Relaxed point defects in Sc6MoO12 (R-3)

Each is one defect in a periodic cell, named by the atoms that it adds and removes. Nearby atoms may have rearranged, and its site needn't be the most stable one. Unless it was free, the lattice is the bulk crystal's, which may come from another functional.

One interstitial Mo atom (Mo7O72Sc36, charge +5, atomic moments summing to 0.9 μB), loosely relaxed in r2SCAN:
115
Lattice="0 -10.656 -2.9096 -9.2284 -5.328 2.9096 -9.2284 0 -8.7288" pbc="T T T"
Mo -9.197 -10.657 -11.502
O -10.766 -10.409 -10.502
O -12.714 -11.754 -9.253
O -8.438 -7.09 -9.298
Sc -14.689 -11.34 -9.019
Sc -10.498 -7.037 -9.001
Sc -10.063 -3.303 -8.925
Sc -7.962 -8.948 -8.459
Sc -11.369 -10.401 -8.435
O -10.331 -12.185 -8.17
O -7.358 -10.874 -8.199
O -10.021 -8.894 -8.164
O -11.944 -2.851 -8.155
O -15.546 -7.737 -7.79
O -6.229 -7.786 -7.679
O -12.958 -6.703 -7.72
O -8.633 -1.524 -7.677
O -17.406 -14.752 -7.625
O -13.27 -9.429 -7.635
O -7.689 -5.576 -6.959
O -14.417 -11.882 -6.911
O -10.27 -6.56 -6.928
O -9.813 -3.796 -6.867
O -14.725 -14.61 -6.828
O -12.141 -13.572 -6.763
O -8.414 -12.451 -6.359
O -17.355 -9.128 -6.382
O -6.511 -2.478 -6.394
O -11.108 -10.472 -6.317
O -8.118 -9.165 -6.342
O -13.074 -4.377 -6.322
Sc -10.488 -12.364 -6.073
Sc -16.318 -10.914 -6.119
Sc -7.064 -10.928 -6.067
Sc -10.065 -8.614 -6.056
Sc -6.018 -4.412 -6.071
Mo -9.253 -5.328 -5.956
Sc -15.132 -4.373 -5.969
Sc -11.696 -2.927 -6.016
Mo -13.91 -13.247 -5.765
Sc -12.562 -6.281 -5.674
Sc -3.71 -9.879 -5.584
Sc -6.768 -7.761 -5.617
Sc -15.987 -7.737 -5.624
Sc -8.393 -2.03 -5.62
Sc -12.995 -9.973 -5.529
O -14.972 -9.561 -5.297
O -5.676 -9.556 -5.314
O -11.949 -8.184 -5.277
O -14.621 -6.277 -5.318
O -5.438 -6.264 -5.281
O -8.667 -6.895 -4.912
O -10.831 -5.091 -4.877
O -8.138 -4.1 -4.889
O -13.2 -14.765 -4.714
O -12.913 -12.023 -4.729
O -10.14 -11.928 -4.005
O -7.662 -10.773 -3.958
O -5.264 -1.285 -4.008
O -9.859 -9.077 -3.884
O -5.676 -4.007 -3.855
O -6.56 -7.869 -3.483
O -12.749 -6.411 -3.489
O -13.103 -9.673 -3.404
O -3.79 -9.718 -3.448
O -3.553 -6.425 -3.415
Sc -5.852 -9.774 -3.18
Sc -11.767 -8.189 -3.163
Sc -14.733 -6.028 -3.175
Sc -2.461 -8.221 -3.109
Sc -5.516 -6.1 -3.142
Sc -8.512 -7.624 -3.019
Sc -11.655 -4.805 -3.003
Sc -7.568 -3.553 -2.978
Mo -9.229 -10.654 -2.912
Mo -4.613 -2.662 -2.909
Sc -9.941 -13.68 -2.788
Sc -6.689 -13.12 -2.657
Sc -3.207 -11.571 -2.657
Sc -2.166 -5.053 -2.663
Sc -12.606 -11.537 -2.638
O -7.576 -5.613 -2.487
O -9.808 -3.866 -2.513
O -5.352 -11.637 -2.414
O -1.112 -6.813 -2.386
O -10.333 -6.665 -2.402
O -11.896 -13.44 -2.335
O -3.55 -1.317 -1.966
O -8.594 -12.227 -1.935
O -10.793 -10.537 -1.862
O -8.316 -9.382 -1.816
O -3.963 -4.039 -1.81
O -6.175 -2.399 -1.84
Mo -9.23 -5.322 -1.456
O -5.541 -9.288 -1.091
O -12.279 -8.25 -1.07
O -5.25 -6.545 -1.105
O -3 -8.199 -1.049
O -9.789 -14.405 -0.898
O -1.087 -1.23 -0.926
O -6.508 -13.125 -0.543
O -1.872 -5.11 -0.529
O -8.129 -3.981 -0.51
O -8.65 -6.793 -0.41
O -10.87 -5.036 -0.409
Mo -4.547 -8.066 -0.054
Sc -10.881 -7.099 0.071
Sc -6.802 -5.851 0.082
Sc -8.394 -12.696 0.231
Sc -7.972 -8.946 0.249
Sc -3.725 -4.629 0.266
O -7.349 -10.837 0.494
O -10.044 -8.859 0.543
O -5.712 -4.244 0.575
O -7.638 -5.558 1.953

O in place of one Sc atom (Mo6O73Sc35, charge +1, atomic moments summing to 1.7 μB), loosely relaxed in r2SCAN:
114
Lattice="0 -10.656 -2.9096 -9.2284 -5.328 2.9096 -9.2284 0 -8.7288" pbc="T T T"
O -10.892 -10.402 -10.749
O -12.741 -11.754 -9.328
O -8.417 -7.054 -9.283
Sc -14.68 -11.315 -8.968
Sc -10.499 -7.109 -8.97
Sc -10.117 -3.389 -8.929
Sc -11.381 -10.259 -8.707
Sc -7.92 -8.984 -8.685
Mo -13.833 -7.99 -8.715
O -9.889 -9.005 -8.531
O -16.537 -10.834 -8.161
O -10.466 -12.067 -8.086
O -7.323 -10.841 -8.101
O -17.356 -14.69 -7.822
O -6.213 -7.858 -7.66
O -13.081 -9.511 -7.649
O -15.377 -7.879 -7.637
O -12.837 -6.74 -7.633
O -8.643 -1.343 -7.623
O -10.135 -6.371 -7
O -14.821 -14.574 -6.877
O -12.281 -13.61 -6.872
O -14.443 -11.785 -6.796
O -7.59 -5.591 -6.838
O -9.813 -3.653 -6.753
O -8.528 -12.437 -6.368
O -6.572 -2.438 -6.371
O -8.484 -9.269 -6.256
O -17.371 -9.091 -6.312
O -13.087 -4.385 -6.339
O -10.574 -10.169 -6.222
Sc -15.224 -4.386 -6.077
Sc -11.706 -2.877 -6.068
Sc -10.591 -12.409 -5.99
Sc -7.003 -11.163 -6.01
Sc -16.332 -10.904 -6.021
O -9.805 -9.084 -5.987
Sc -6.035 -4.374 -6.022
Mo -13.873 -13.354 -5.851
Mo -9.27 -5.385 -5.796
Sc -13.122 -10.045 -5.628
Sc -3.856 -9.985 -5.593
Sc -16.027 -7.692 -5.577
Sc -6.803 -7.621 -5.61
Sc -12.577 -6.222 -5.571
Sc -8.51 -2.059 -5.583
O -5.89 -9.523 -5.357
O -14.986 -9.502 -5.261
O -5.365 -6.259 -5.318
O -14.644 -6.231 -5.274
O -12.126 -8.261 -5.216
O -12.677 -11.969 -4.908
O -8.156 -4.035 -4.812
O -13.224 -14.728 -4.733
O -8.58 -6.73 -4.725
O -10.814 -5.164 -4.75
O -7.675 -10.903 -3.978
O -5.528 -3.949 -3.973
O -5.157 -1.173 -3.966
O -10.185 -11.887 -3.943
O -9.74 -9.03 -3.629
O -13.083 -9.665 -3.472
O -3.931 -9.702 -3.497
O -6.507 -7.769 -3.478
O -12.744 -6.471 -3.446
O -3.504 -6.468 -3.435
Sc -5.447 -6.013 -3.163
Sc -10.1 -13.987 -3.141
Sc -6.018 -9.707 -3.143
Sc -11.634 -8.26 -3.074
Sc -2.464 -8.309 -3.142
Sc -14.736 -6.04 -3.123
Mo -9.206 -10.641 -2.882
Mo -4.574 -2.709 -2.904
Sc -6.794 -13.031 -2.699
Sc -12.491 -11.58 -2.708
Sc -3.371 -11.582 -2.71
Sc -8.405 -7.397 -2.661
Sc -2.136 -5.109 -2.667
Sc -11.426 -5.048 -2.657
Sc -7.953 -3.63 -2.718
O -11.974 -13.504 -2.388
O -5.435 -11.564 -2.402
O -1.112 -6.898 -2.376
O -7.314 -5.533 -2.371
O -10.054 -3.575 -2.373
O -10.345 -6.793 -2.337
O -6.267 -2.399 -1.957
O -3.65 -1.398 -1.865
O -8.595 -12.119 -1.821
O -10.829 -10.496 -1.84
O -8.051 -9.439 -1.834
O -4.036 -4.131 -1.829
O -9.825 -14.5 -1.082
O -0.931 -1.319 -1.073
O -5.485 -9.272 -1.034
O -12.223 -8.215 -1.037
O -2.992 -8.231 -1.021
O -5.187 -6.517 -1.008
O -6.466 -13.094 -0.553
O -8.135 -3.784 -0.561
O -8.441 -7.084 -0.539
O -1.92 -5.151 -0.548
O -11.166 -5.124 -0.504
Sc -7.087 -5.574 -0.289
Sc -10.531 -7.054 -0.233
Sc -8.363 -12.635 0.226
Sc -7.932 -8.934 0.262
Sc -3.782 -4.693 0.273
O -10.005 -8.943 0.53
O -5.755 -4.198 0.524
O -2.757 -2.865 0.519
O -7.638 -5.621 1.806
Mo -9.225 -5.359 2.818

O in place of one Sc atom (Mo6O73Sc35, charge +3), loosely relaxed in r2SCAN:
114
Lattice="0 -10.656 -2.9096 -9.2284 -5.328 2.9096 -9.2284 0 -8.7288" pbc="T T T"
O -10.916 -10.395 -10.739
O -12.753 -11.746 -9.315
O -8.459 -7.08 -9.241
Sc -14.708 -11.351 -8.941
Sc -10.556 -7.061 -8.936
Sc -10.068 -3.317 -8.925
Sc -11.429 -10.246 -8.722
Sc -7.919 -8.954 -8.48
O -16.589 -10.871 -8.175
O -7.298 -10.877 -8.203
O -9.927 -8.969 -8.217
O -11.966 -2.847 -8.204
O -10.438 -12.013 -8.088
O -17.521 -14.726 -7.678
O -6.134 -7.791 -7.662
O -12.808 -6.739 -7.674
O -8.643 -1.412 -7.677
O -13.115 -9.502 -7.64
O -15.367 -7.829 -7.634
O -10.214 -6.337 -6.951
O -14.831 -14.562 -6.919
O -12.284 -13.54 -6.913
O -14.448 -11.752 -6.793
O -7.622 -5.583 -6.842
O -9.803 -3.634 -6.739
O -8.521 -12.403 -6.357
O -8.035 -9.137 -6.384
O -6.537 -2.433 -6.38
O -17.343 -9.089 -6.337
O -13.026 -4.402 -6.35
Sc -7.09 -11.014 -6.111
O -10.994 -10.25 -6.084
Sc -15.125 -4.413 -6.097
Sc -11.686 -2.851 -6.061
Sc -10.606 -12.46 -6.022
Sc -16.359 -10.909 -6.034
Sc -6.002 -4.365 -6.039
Mo -13.865 -13.41 -5.835
Mo -9.253 -5.358 -5.798
Sc -13.257 -10.23 -5.676
O -10.648 -9.01 -5.722
Sc -3.832 -10.04 -5.635
Sc -16.017 -7.669 -5.574
Sc -6.842 -7.602 -5.59
Sc -12.472 -6.208 -5.627
Sc -8.486 -2.023 -5.622
O -11.792 -8.361 -5.392
O -15.02 -9.493 -5.263
O -5.832 -9.481 -5.325
O -14.56 -6.255 -5.302
O -5.376 -6.228 -5.302
O -12.725 -12.107 -4.857
O -13.247 -14.882 -4.839
O -8.16 -4.005 -4.803
O -8.595 -6.678 -4.696
O -10.816 -5.124 -4.735
O -10.196 -11.913 -3.971
O -7.675 -10.917 -3.994
O -5.523 -3.916 -3.996
O -5.188 -1.179 -3.944
O -9.733 -9.056 -3.761
O -13.052 -9.749 -3.56
O -3.965 -9.698 -3.515
O -6.502 -7.758 -3.464
O -12.678 -6.609 -3.523
O -3.479 -6.468 -3.463
Sc -10.125 -14.059 -3.165
Sc -14.658 -6.055 -3.152
Sc -5.421 -5.988 -3.172
Sc -6.033 -9.702 -3.104
Sc -2.467 -8.297 -3.148
Mo -9.184 -10.754 -2.911
Sc -11.655 -8.382 -2.949
Mo -4.644 -2.696 -2.862
Sc -6.767 -13.077 -2.655
Sc -12.527 -11.608 -2.712
Sc -3.37 -11.583 -2.711
Sc -8.381 -7.341 -2.662
Sc -11.385 -5.154 -2.69
Sc -2.145 -5.052 -2.694
Sc -7.96 -3.618 -2.717
O -11.977 -13.552 -2.407
O -5.451 -11.572 -2.381
O -1.134 -6.888 -2.363
O -7.293 -5.505 -2.366
O -10.053 -3.611 -2.396
O -10.336 -6.88 -2.319
O -10.841 -10.429 -1.915
O -8.151 -9.407 -1.893
O -4.039 -4.18 -1.853
O -6.227 -2.473 -1.881
O -3.642 -1.4 -1.871
O -8.612 -12.093 -1.798
O -9.805 -14.475 -1.085
O -0.941 -1.288 -1.063
O -5.557 -9.288 -1.001
O -12.195 -8.259 -0.971
O -2.974 -8.272 -1.002
O -5.191 -6.559 -1.045
O -1.886 -5.118 -0.55
O -6.522 -13.15 -0.53
O -8.418 -7.079 -0.529
O -11.164 -5.16 -0.54
O -8.138 -3.777 -0.543
Sc -7.092 -5.566 -0.276
Sc -10.531 -7.086 -0.202
Mo -4.633 -7.975 0.013
Sc -7.921 -8.943 0.245
Sc -3.737 -4.659 0.243
Sc -8.406 -12.679 0.287
O -9.967 -8.942 0.539
O -5.718 -4.213 0.518
O -7.612 -5.56 1.846
Mo -9.202 -5.316 2.85

O in place of one Sc atom (Mo6O73Sc35, charge -1), loosely relaxed in r2SCAN:
114
Lattice="0 -10.656 -2.9096 -9.2284 -5.328 2.9096 -9.2284 0 -8.7288" pbc="T T T"
O -10.817 -10.447 -10.59
O -12.747 -11.777 -9.266
O -8.449 -7.106 -9.264
Sc -14.704 -11.316 -8.976
Sc -10.517 -7.062 -8.937
Sc -10.067 -3.337 -8.92
Sc -7.639 -8.962 -8.675
Mo -13.858 -7.998 -8.717
Sc -11.474 -10.396 -8.433
O -10.344 -12.173 -8.216
O -7.332 -10.897 -8.169
O -16.567 -10.846 -8.184
O -11.951 -2.852 -8.189
O -9.849 -9.033 -8.043
O -17.483 -14.681 -7.738
O -13.365 -9.462 -7.659
O -15.462 -7.756 -7.703
O -6.205 -7.781 -7.672
O -12.854 -6.711 -7.693
O -8.567 -1.436 -7.705
O -10.154 -6.328 -7.003
O -12.271 -13.571 -6.856
O -14.48 -11.904 -6.887
O -14.942 -14.618 -6.808
O -7.577 -5.607 -6.822
O -9.754 -3.686 -6.803
O -9.569 -8.972 -6.578
O -11.472 -10.715 -6.464
O -8.137 -9.111 -6.462
O -8.474 -12.412 -6.374
O -13.078 -4.375 -6.352
O -6.479 -2.466 -6.379
O -17.346 -9.132 -6.34
Sc -10.514 -12.371 -6.1
Sc -11.653 -2.936 -6.066
Sc -7.019 -11.073 -6.048
Sc -16.31 -10.955 -6.023
Sc -15.172 -4.379 -6.049
Sc -5.971 -4.398 -6.027
Mo -13.786 -13.258 -5.778
Mo -9.254 -5.38 -5.798
Sc -3.812 -9.959 -5.589
Sc -15.975 -7.745 -5.577
Sc -6.828 -7.613 -5.613
Sc -12.527 -6.269 -5.595
Sc -8.419 -2.081 -5.633
Sc -12.978 -9.871 -5.542
O -14.981 -9.558 -5.266
O -5.817 -9.515 -5.337
O -12.032 -8.154 -5.267
O -5.378 -6.265 -5.256
O -14.624 -6.249 -5.311
O -13.257 -14.822 -4.779
O -10.804 -5.082 -4.77
O -8.152 -4.032 -4.808
O -12.948 -12.099 -4.664
O -8.604 -6.729 -4.715
O -10.246 -11.868 -3.973
O -7.659 -10.906 -3.964
O -5.199 -1.19 -3.971
O -5.555 -3.966 -3.924
O -9.782 -9.085 -3.756
O -3.885 -9.707 -3.454
O -6.537 -7.792 -3.471
O -12.724 -6.391 -3.462
O -13.051 -9.713 -3.391
O -3.512 -6.468 -3.383
Sc -6.004 -9.722 -3.167
Sc -11.691 -8.184 -3.241
Sc -14.689 -5.983 -3.153
Sc -10.065 -13.937 -3.125
Sc -2.465 -8.293 -3.104
Sc -5.488 -6.024 -3.132
Mo -9.26 -10.615 -2.948
Mo -4.574 -2.683 -2.922
Sc -6.805 -13.024 -2.702
Sc -3.327 -11.576 -2.677
Sc -8.423 -7.388 -2.657
Sc -11.406 -5.011 -2.65
Sc -7.924 -3.619 -2.703
Sc -12.52 -11.556 -2.595
Sc -2.141 -5.084 -2.638
O -11.966 -13.495 -2.353
O -5.403 -11.574 -2.384
O -10.36 -6.809 -2.36
O -7.35 -5.546 -2.361
O -10.009 -3.575 -2.356
O -1.122 -6.883 -2.334
O -8.624 -12.19 -1.881
O -6.244 -2.4 -1.926
O -3.646 -1.371 -1.862
O -10.773 -10.529 -1.775
O -8.132 -9.432 -1.84
O -3.975 -4.098 -1.824
O -5.516 -9.228 -1.107
O -12.252 -8.189 -1.071
O -9.885 -14.503 -1.049
O -5.2 -6.494 -1.047
O -0.98 -1.283 -1.049
O -2.92 -8.281 -0.935
O -6.498 -13.106 -0.547
O -8.478 -7.071 -0.533
O -11.139 -5.102 -0.508
O -1.88 -5.144 -0.522
O -8.12 -3.798 -0.549
Sc -10.56 -7.038 -0.241
Sc -7.078 -5.598 -0.242
Sc -8.395 -12.644 0.19
Sc -7.953 -8.928 0.247
Sc -3.783 -4.67 0.259
O -10.02 -8.916 0.546
O -5.735 -4.191 0.521
O -7.664 -5.498 1.824
Mo -9.248 -5.34 2.887

O in place of one Sc atom (Mo6O73Sc35, charge -3), loosely relaxed in r2SCAN:
114
Lattice="0 -10.656 -2.9096 -9.2284 -5.328 2.9096 -9.2284 0 -8.7288" pbc="T T T"
O -10.809 -10.463 -10.605
O -12.706 -11.753 -9.276
O -8.448 -7.023 -9.278
Sc -14.674 -11.354 -8.99
Sc -10.535 -7.063 -8.968
Sc -10.032 -3.305 -8.925
Mo -18.436 -15.961 -8.713
O -10.012 -8.922 -8.488
Sc -11.328 -10.373 -8.435
Sc -8.017 -8.921 -8.434
O -10.281 -12.175 -8.186
O -7.371 -10.858 -8.233
O -16.527 -10.845 -8.187
O -11.916 -2.836 -8.166
O -17.466 -14.687 -7.725
O -6.268 -7.756 -7.714
O -15.462 -7.726 -7.72
O -12.825 -6.636 -7.714
O -8.553 -1.464 -7.724
O -13.187 -9.276 -7.61
O -10.119 -6.364 -7.005
O -14.835 -14.615 -6.869
O -14.442 -11.919 -6.914
O -7.584 -5.538 -6.869
O -9.754 -3.685 -6.79
O -12.206 -13.695 -6.743
O -11.99 -11.215 -6.638
O -8.385 -12.425 -6.366
O -8.103 -9.106 -6.387
O -6.443 -2.455 -6.389
O -10.856 -10.299 -6.278
O -17.308 -9.134 -6.342
O -13.067 -4.333 -6.342
Sc -10.436 -12.41 -6.058
Sc -7.155 -10.831 -6.1
Sc -16.256 -10.969 -6.034
Sc -15.152 -4.383 -6.045
Sc -5.975 -4.399 -6.012
Sc -11.633 -2.922 -6.02
Mo -13.868 -13.308 -5.77
Mo -9.225 -5.389 -5.823
Sc -3.767 -9.95 -5.566
Sc -15.947 -7.734 -5.598
Sc -6.86 -7.738 -5.613
Sc -12.51 -6.226 -5.599
Sc -8.366 -2.086 -5.629
Sc -12.919 -9.794 -5.505
O -14.914 -9.54 -5.283
O -5.738 -9.539 -5.261
O -5.411 -6.275 -5.262
O -14.603 -6.243 -5.32
O -12.013 -8.078 -5.213
O -10.785 -5.086 -4.788
O -8.1 -4.031 -4.816
O -13.348 -14.889 -4.741
O -8.575 -6.699 -4.707
O -13.024 -12.188 -4.593
O -10.23 -11.889 -3.973
O -5.277 -1.242 -3.97
O -7.643 -10.91 -3.948
O -5.548 -3.976 -3.919
O -9.793 -9.073 -3.731
O -13.032 -9.704 -3.385
O -3.844 -9.699 -3.424
O -6.542 -7.825 -3.44
O -3.516 -6.435 -3.409
O -12.734 -6.347 -3.442
Sc -2.446 -8.241 -3.153
Sc -11.7 -8.13 -3.189
Sc -10.026 -13.924 -3.119
Sc -5.958 -9.743 -3.141
Sc -5.496 -6.037 -3.148
Sc -14.699 -5.92 -3.147
Mo -9.252 -10.602 -2.93
Mo -4.615 -2.642 -2.911
Sc -6.798 -13.041 -2.674
Sc -3.271 -11.572 -2.675
Sc -8.433 -7.377 -2.655
Sc -11.439 -4.934 -2.679
Sc -7.859 -3.626 -2.712
Sc -12.558 -11.559 -2.608
Sc -2.15 -5.017 -2.648
O -11.942 -13.483 -2.351
O -5.374 -11.599 -2.385
O -1.113 -6.851 -2.37
O -10.357 -6.772 -2.366
O -7.351 -5.556 -2.368
O -9.935 -3.581 -2.366
O -8.619 -12.199 -1.872
O -3.626 -1.335 -1.882
O -10.769 -10.552 -1.786
O -8.148 -9.447 -1.82
O -3.937 -4.087 -1.831
O -6.157 -2.506 -1.822
O -9.868 -14.51 -1.06
O -3.073 -8.136 -1.11
O -5.53 -9.275 -1.032
O -12.219 -8.187 -1.043
O -5.237 -6.455 -1.047
O -0.976 -1.276 -1.048
O -6.498 -13.113 -0.542
O -8.47 -7.068 -0.546
O -11.117 -5.065 -0.531
O -1.86 -5.085 -0.54
O -8.098 -3.807 -0.539
Sc -10.558 -7.017 -0.227
Sc -7.055 -5.619 -0.23
Mo -4.588 -7.966 -0.02
Sc -8.381 -12.624 0.225
Sc -3.753 -4.627 0.241
Sc -7.903 -8.917 0.251
O -9.978 -8.9 0.534
O -5.721 -4.193 0.543
O -7.65 -5.501 1.826

O in place of one Sc atom (Mo6O73Sc35, charge +2, atomic moments summing to 0.8 μB), loosely relaxed in r2SCAN:
114
Lattice="0 -10.656 -2.9096 -9.2284 -5.328 2.9096 -9.2284 0 -8.7288" pbc="T T T"
O -10.906 -10.385 -10.747
O -12.755 -11.756 -9.33
O -8.437 -7.072 -9.278
Sc -14.702 -11.322 -8.964
Sc -10.516 -7.072 -8.961
Sc -10.112 -3.38 -8.921
Sc -11.451 -10.266 -8.766
Sc -7.731 -8.954 -8.754
Mo -13.845 -7.974 -8.704
O -9.837 -9.036 -8.356
O -16.554 -10.832 -8.159
O -10.481 -12.018 -8.061
O -7.339 -10.82 -8.073
O -17.402 -14.671 -7.812
O -6.205 -7.835 -7.662
O -13.064 -9.512 -7.637
O -15.356 -7.88 -7.621
O -12.828 -6.735 -7.637
O -8.656 -1.328 -7.615
O -10.137 -6.368 -6.991
O -14.882 -14.568 -6.851
O -12.313 -13.605 -6.906
O -14.457 -11.777 -6.794
O -7.594 -5.584 -6.834
O -9.819 -3.635 -6.737
O -8.536 -12.444 -6.364
O -9.78 -9.155 -6.399
O -6.584 -2.416 -6.358
O -17.372 -9.078 -6.311
O -13.077 -4.379 -6.336
O -8.476 -9.331 -6.167
O -10.544 -10.191 -6.078
Sc -15.196 -4.372 -6.079
Sc -11.702 -2.87 -6.084
Sc -10.58 -12.429 -5.981
Sc -6.989 -11.195 -5.991
Sc -16.349 -10.899 -6.014
Sc -6.039 -4.362 -6.02
Mo -13.832 -13.328 -5.847
Mo -9.265 -5.388 -5.78
Sc -13.154 -10.035 -5.627
Sc -3.868 -9.992 -5.601
Sc -16.036 -7.674 -5.562
Sc -6.779 -7.603 -5.608
Sc -12.569 -6.229 -5.568
Sc -8.524 -2.052 -5.583
O -5.913 -9.525 -5.355
O -15.005 -9.489 -5.254
O -14.637 -6.224 -5.268
O -5.358 -6.246 -5.317
O -12.113 -8.265 -5.225
O -12.677 -11.977 -4.917
O -13.222 -14.729 -4.75
O -8.161 -4.034 -4.811
O -8.568 -6.731 -4.723
O -10.81 -5.169 -4.738
O -7.654 -10.954 -3.951
O -5.53 -3.944 -3.977
O -5.15 -1.162 -3.959
O -10.205 -11.907 -3.927
O -9.72 -9.059 -3.724
O -13.091 -9.675 -3.482
O -3.942 -9.705 -3.504
O -6.489 -7.761 -3.477
O -12.739 -6.501 -3.445
O -3.493 -6.466 -3.444
Sc -5.435 -6.001 -3.166
Sc -10.113 -13.993 -3.14
Sc -6.018 -9.703 -3.138
Sc -11.612 -8.314 -3.077
Sc -2.472 -8.319 -3.131
Sc -14.718 -6.032 -3.112
Mo -9.208 -10.625 -2.917
Mo -4.568 -2.716 -2.907
Sc -6.82 -13.007 -2.708
Sc -12.48 -11.579 -2.697
Sc -3.382 -11.584 -2.724
Sc -8.381 -7.393 -2.658
Sc -2.137 -5.1 -2.676
Sc -7.956 -3.637 -2.717
Sc -11.412 -5.098 -2.642
O -11.987 -13.513 -2.392
O -5.439 -11.562 -2.395
O -1.128 -6.89 -2.366
O -7.306 -5.534 -2.368
O -10.067 -3.594 -2.38
O -10.333 -6.838 -2.336
O -6.269 -2.412 -1.965
O -10.841 -10.431 -1.865
O -3.656 -1.405 -1.862
O -8.622 -12.113 -1.822
O -8.068 -9.425 -1.844
O -4.032 -4.143 -1.835
O -9.833 -14.501 -1.08
O -0.94 -1.313 -1.067
O -5.468 -9.268 -1.027
O -2.943 -8.254 -0.984
O -12.228 -8.215 -1.037
O -5.17 -6.523 -1.012
O -6.486 -13.094 -0.553
O -8.144 -3.784 -0.564
O -8.432 -7.076 -0.526
O -11.175 -5.141 -0.509
O -1.913 -5.148 -0.54
Sc -7.092 -5.553 -0.29
Sc -10.528 -7.062 -0.232
Sc -8.387 -12.625 0.204
Sc -7.944 -8.933 0.264
Sc -3.787 -4.683 0.271
O -10.006 -8.94 0.537
O -5.754 -4.191 0.523
O -2.757 -2.862 0.517
O -7.632 -5.618 1.82
Mo -9.22 -5.36 2.802

O in place of one Sc atom (Mo6O73Sc35, charge -2, atomic moments summing to 0.9 μB), loosely relaxed in r2SCAN:
114
Lattice="0 -10.656 -2.9096 -9.2284 -5.328 2.9096 -9.2284 0 -8.7288" pbc="T T T"
O -10.842 -10.462 -10.644
O -12.737 -11.781 -9.278
O -8.495 -7.054 -9.263
Sc -14.694 -11.325 -8.979
Sc -10.574 -7.098 -8.937
Sc -10.059 -3.33 -8.925
Mo -13.855 -8.013 -8.722
Sc -11.416 -10.321 -8.603
O -10.034 -8.97 -8.353
Sc -8.017 -8.923 -8.428
O -10.315 -12.096 -8.189
O -16.569 -10.867 -8.184
O -7.339 -10.839 -8.241
O -11.942 -2.856 -8.186
O -17.486 -14.704 -7.708
O -13.274 -9.448 -7.655
O -15.461 -7.771 -7.692
O -6.223 -7.74 -7.733
O -12.85 -6.718 -7.712
O -8.574 -1.454 -7.71
O -14.746 -14.573 -6.898
O -14.446 -11.824 -6.892
O -10.231 -6.389 -6.942
O -7.65 -5.606 -6.861
O -12.189 -13.48 -6.807
O -9.779 -3.689 -6.79
O -8.34 -12.457 -6.406
O -11.399 -10.637 -6.369
O -8.044 -9.085 -6.403
O -13.035 -4.381 -6.354
O -6.467 -2.431 -6.376
O -17.344 -9.131 -6.348
Sc -10.362 -12.425 -6.087
Sc -7.121 -10.838 -6.11
O -10.161 -10.113 -6.107
Sc -15.113 -4.384 -6.059
Sc -16.309 -10.98 -6.041
Sc -6.071 -4.391 -5.967
Sc -11.637 -2.919 -6.026
Mo -13.835 -13.269 -5.805
Mo -9.264 -5.402 -5.813
Sc -3.754 -9.943 -5.579
Sc -15.998 -7.71 -5.588
Sc -6.858 -7.712 -5.616
Sc -12.486 -6.276 -5.607
Sc -8.391 -2.062 -5.642
Sc -13.113 -9.864 -5.458
O -5.723 -9.527 -5.288
O -14.603 -6.252 -5.322
O -5.433 -6.257 -5.254
O -15.042 -9.537 -5.238
O -12.082 -8.187 -5.238
O -13.238 -14.769 -4.75
O -10.81 -5.045 -4.763
O -8.099 -4.039 -4.847
O -12.975 -12.001 -4.699
O -8.62 -6.694 -4.685
O -10.196 -11.896 -4.014
O -7.652 -10.883 -3.969
O -5.232 -1.21 -3.98
O -5.619 -3.969 -3.879
O -9.806 -9.077 -3.731
O -6.569 -7.834 -3.454
O -12.719 -6.36 -3.458
O -13.122 -9.679 -3.352
O -3.853 -9.718 -3.448
O -3.533 -6.466 -3.407
Sc -5.955 -9.745 -3.168
Sc -2.462 -8.262 -3.155
Sc -11.728 -8.175 -3.202
Sc -14.692 -5.945 -3.173
Sc -10.015 -13.911 -3.142
Sc -5.504 -6.057 -3.138
Mo -9.252 -10.609 -2.932
Mo -4.608 -2.642 -2.912
Sc -6.793 -13.053 -2.666
Sc -3.302 -11.595 -2.696
Sc -2.164 -5.055 -2.655
Sc -11.384 -4.982 -2.663
Sc -7.8 -3.637 -2.736
Sc -12.592 -11.559 -2.631
Sc -8.445 -7.392 -2.646
O -11.936 -13.477 -2.371
O -5.389 -11.596 -2.387
O -1.142 -6.889 -2.354
O -10.377 -6.806 -2.351
O -7.358 -5.579 -2.359
O -9.921 -3.589 -2.395
O -8.626 -12.211 -1.883
O -3.591 -1.355 -1.896
O -10.807 -10.571 -1.822
O -8.191 -9.457 -1.81
O -3.95 -4.106 -1.839
O -6.138 -2.468 -1.816
O -9.853 -14.511 -1.066
O -5.578 -9.273 -1.062
O -12.247 -8.222 -1.053
O -3.054 -8.245 -1.058
O -5.237 -6.512 -1.047
O -0.96 -1.289 -1.048
O -8.084 -3.81 -0.558
O -6.505 -13.122 -0.532
O -8.476 -7.087 -0.529
O -11.094 -5.073 -0.528
O -1.879 -5.127 -0.53
Sc -10.578 -7.036 -0.217
Sc -7.068 -5.625 -0.243
Sc -8.407 -12.648 0.216
Sc -3.759 -4.654 0.236
Sc -7.938 -8.939 0.263
O -10.014 -8.92 0.535
O -5.722 -4.217 0.544
O -7.637 -5.522 1.835
Mo -9.202 -5.31 2.89
